Relaxed structures: SnSb3Te6

In a sheet of SnSb3Te6, one Te atom in 12 (site 3 of 6) was replaced by Cl, Se or I. All runs used one cell of 20 atoms, in which the atoms and the in-plane lattice relaxed.

A sheet of SnSb3Te6, relaxed in r2SCAN:
20
Lattice="4.2583 7.4435 0 -8.5166 0 0 0 0 20.534" pbc="T T F"
Te -6.387 1.251 6.605
Te -2.129 1.251 6.605
Te -4.258 4.959 6.57
Te 0 4.959 6.57
Sb -6.387 3.707 8.217
Sb -2.129 3.707 8.217
Sn -4.258 0.003 8.297
Sn 0 0.003 8.297
Te -4.258 2.495 10.282
Te 0 2.495 10.282
Te -2.129 6.197 10.272
Te 2.129 6.197 10.272
Sb -6.387 1.228 12.25
Sb -2.129 1.228 12.25
Sb -4.258 4.949 12.272
Sb 0 4.949 12.272
Te -4.258 0.006 13.965
Te 0 0.006 13.965
Te -6.387 3.69 13.96
Te -2.129 3.69 13.96

A sheet of SnSb3Te6, relaxed in PBEsol:
20
Lattice="4.2067 7.3377 0 -8.4134 0 0 0 0 20.534" pbc="T T F"
Te -6.31 1.233 6.618
Te -2.103 1.233 6.618
Te -4.207 4.878 6.589
Te 0 4.878 6.589
Sb -6.31 3.658 8.262
Sb -2.103 3.658 8.262
Sn -4.207 7.334 8.298
Sn 0 7.334 8.298
Te -4.207 2.459 10.279
Te 0 2.459 10.279
Te -2.103 6.105 10.271
Te 2.103 6.105 10.271
Sb -6.31 1.217 12.233
Sb -2.103 1.217 12.233
Sb -4.207 4.884 12.245
Sb 0 4.884 12.245
Te -4.207 0.01 13.949
Te 0 0.01 13.949
Te -6.31 3.64 13.944
Te -2.103 3.64 13.944

Cl substituting for Te (site 3 of 6) in a sheet of SnSb3Te6, 1 in 12, relaxed in r2SCAN:
20
Lattice="4.2762 7.4081 0 -8.5524 0 0 0 0 20.534" pbc="T T F"
Te -4.266 4.905 6.53
Te -0.01 4.905 6.53
Te -6.414 1.29 6.64
Te -2.138 1.257 6.552
Sb -6.414 3.691 8.191
Sb -2.138 3.673 8.172
Sn -4.27 0.012 8.269
Sn -0.006 0.012 8.269
Te -4.275 2.484 10.306
Te -0.001 2.484 10.306
Te -2.138 6.143 10.315
Cl 2.138 6.168 10.438
Sb -4.266 4.918 12.24
Sb -0.011 4.918 12.24
Sb -6.414 1.221 12.267
Sb -2.138 1.214 12.286
Te -2.138 3.695 13.862
Te -4.28 0.021 13.997
Te 0.004 0.021 13.997
Te -6.414 3.668 13.972

Cl substituting for Te (site 3 of 6) in a sheet of SnSb3Te6, 1 in 12, relaxed in PBEsol:
20
Lattice="4.2192 7.3008 0 -8.4384 0 0 0 0 20.534" pbc="T T F"
Te -2.11 1.234 6.572
Te -4.21 4.831 6.556
Te -0.01 4.831 6.556
Te -6.329 1.267 6.677
Sb -2.11 3.621 8.222
Sb 2.11 3.651 8.248
Sn 0.018 7.299 8.295
Sn 4.201 7.299 8.295
Te -4.217 2.447 10.297
Te -0.002 2.447 10.297
Te -2.11 6.054 10.302
Cl 2.11 6.074 10.421
Sb -6.329 1.203 12.24
Sb -2.11 1.194 12.236
Sb -4.222 4.864 12.215
Sb 0.002 4.864 12.215
Te -2.11 3.641 13.83
Te -4.223 0.022 13.974
Te 0.004 0.022 13.974
Te -6.329 3.619 13.955

Se substituting for Te (site 3 of 6) in a sheet of SnSb3Te6, 1 in 12, relaxed in r2SCAN:
20
Lattice="4.2432 7.4035 0 -8.4864 0 0 0 0 20.534" pbc="T T F"
Te -2.122 1.223 6.624
Te -4.246 4.951 6.575
Te 0.003 4.951 6.575
Te -6.365 1.252 6.709
Sb -2.122 3.687 8.2
Sb 2.122 3.706 8.227
Sn 0.052 7.385 8.386
Sn 4.191 7.385 8.386
Te -4.245 2.478 10.275
Te 0.002 2.478 10.275
Te -2.122 6.154 10.283
Se 2.122 6.229 10.284
Sb -2.122 1.14 12.116
Sb -4.264 4.938 12.232
Sb 0.021 4.938 12.232
Sb -6.365 1.218 12.287
Te -2.122 3.679 13.834
Te -4.227 0.002 13.953
Te -0.016 0.002 13.953
Te -6.365 3.675 13.971

Se substituting for Te (site 3 of 6) in a sheet of SnSb3Te6, 1 in 12, relaxed in PBEsol:
20
Lattice="4.1965 7.2863 0 -8.393 0 0 0 0 20.534" pbc="T T F"
Te -2.098 1.198 6.631
Te -4.204 4.855 6.596
Te 0.007 4.855 6.596
Te -6.295 1.235 6.735
Sb -2.098 3.629 8.242
Sb 2.098 3.678 8.317
Sn 0.044 7.26 8.372
Sn 4.152 7.26 8.372
Te -4.196 2.435 10.276
Te 0 2.435 10.276
Te -2.098 6.055 10.275
Se 2.098 6.074 10.287
Sb -2.098 1.147 12.15
Sb -4.238 4.875 12.175
Sb 0.042 4.875 12.175
Sb -6.295 1.207 12.263
Te -2.098 3.62 13.806
Te -4.181 0.007 13.946
Te -0.015 0.007 13.946
Te -6.295 3.633 13.941

I substituting for Te (site 3 of 6) in a sheet of SnSb3Te6, 1 in 12, relaxed in r2SCAN:
20
Lattice="4.2917 7.4801 0 -8.5835 0 0 0 0 20.534" pbc="T T F"
Te -6.438 1.322 6.443
Te -4.269 4.96 6.543
Te -0.023 4.96 6.543
Te -2.146 1.302 6.579
Sb -6.438 3.683 8.076
Sn -8.516 0.066 8.183
Sn -4.359 0.066 8.183
Sb -2.146 3.712 8.249
Te -4.286 2.507 10.317
Te -0.006 2.507 10.317
Te -2.146 6.195 10.338
I 2.146 6.222 10.315
Sb -6.438 1.211 12.253
Sb -4.236 4.926 12.336
Sb -0.056 4.926 12.336
Sb -2.146 1.289 12.359
Te -8.566 0.007 13.997
Te -4.309 0.007 13.997
Te -6.438 3.67 13.981
Te -2.146 3.712 14.033

I substituting for Te (site 3 of 6) in a sheet of SnSb3Te6, 1 in 12, relaxed in PBEsol:
20
Lattice="4.2334 7.3741 0 -8.4669 0 0 0 0 20.534" pbc="T T F"
Te -6.35 1.304 6.479
Te -2.117 1.278 6.594
Te -4.212 4.884 6.573
Te -0.021 4.884 6.573
Sn -8.404 0.052 8.204
Sn -4.297 0.052 8.204
Sb -6.35 3.627 8.16
Sb -2.117 3.665 8.279
Te -4.23 2.47 10.306
Te -0.003 2.47 10.306
Te -2.117 6.109 10.318
I 2.117 6.136 10.309
Sb -6.35 1.201 12.219
Sb -2.117 1.271 12.326
Sb -4.182 4.867 12.307
Sb -0.051 4.867 12.307
Te -8.451 0.009 13.971
Te -4.249 0.009 13.971
Te -6.35 3.621 13.957
Te -2.117 3.664 14.013
